Relaxed structures: YZrSbO6

The Zr and Sb atoms of YZrSbO6 were arranged in different patterns on the sites that they share. All patterns used one cell of 18 atoms with 4 of these sites, and the atoms and the lattice relaxed.

YZrSbO6 (P312), relaxed in HSE06 (VASP):
{"group": "P312", "cell": {"a": 5.347, "c": 4.822}, "sites": [["O", "6l", 0.3617, 0.0151, 0.275], ["Sb", "1f", "2/3", "1/3", 0.5], ["Y", "1a", 0, 0, 0], ["Zr", "1d", "1/3", "2/3", 0.5]]}

YZrSbO6 (P312), relaxed in r2SCAN (VASP):
{"group": "P312", "cell": {"a": 5.363, "c": 4.814}, "sites": [["O", "6l", 0.3621, 0.0156, 0.2738], ["Sb", "1f", "2/3", "1/3", 0.5], ["Y", "1a", 0, 0, 0], ["Zr", "1d", "1/3", "2/3", 0.5]]}

YZrSbO6 (P-31c), relaxed in PBEsol (Quantum ESPRESSO):
{"group": "P-31c", "cell": {"a": 5.358, "c": 9.584}, "sites": [["O", "12i", 0.0136, 0.3605, 0.6357], ["Sb", "2d", "1/3", "2/3", 0.75], ["Y", "2b", 0, 0, 0], ["Zr", "2c", "1/3", "2/3", 0.25]]}

YZrSbO6 (P-31c), relaxed in r2SCAN (VASP):
{"group": "P-31c", "cell": {"a": 5.367, "c": 9.605}, "sites": [["O", "12i", 0.0163, 0.3628, 0.6366], ["Sb", "2d", "1/3", "2/3", 0.75], ["Y", "2b", 0, 0, 0], ["Zr", "2c", "1/3", "2/3", 0.25]]}

YZrSbO6 (P-31m), relaxed in PBEsol (Quantum ESPRESSO):
{"group": "P-31m", "cell": {"a": 5.358, "c": 9.701}, "sites": [["O", "6k", 0, 0.3474, 0.8835], ["O", "6k", 0, 0.3632, 0.3891], ["Sb", "2d", "1/3", "2/3", 0.5], ["Y", "2e", 0, 0, 0.2313], ["Zr", "2c", "1/3", "2/3", 0]]}

YZrSbO6 (P-31m), relaxed in r2SCAN (VASP):
{"group": "P-31m", "cell": {"a": 5.36, "c": 9.749}, "sites": [["O", "6k", 0, 0.3475, 0.8832], ["O", "6k", 0, 0.3649, 0.3912], ["Sb", "2d", "1/3", "2/3", 0.5], ["Y", "2e", 0, 0, 0.2328], ["Zr", "2c", "1/3", "2/3", 0]]}
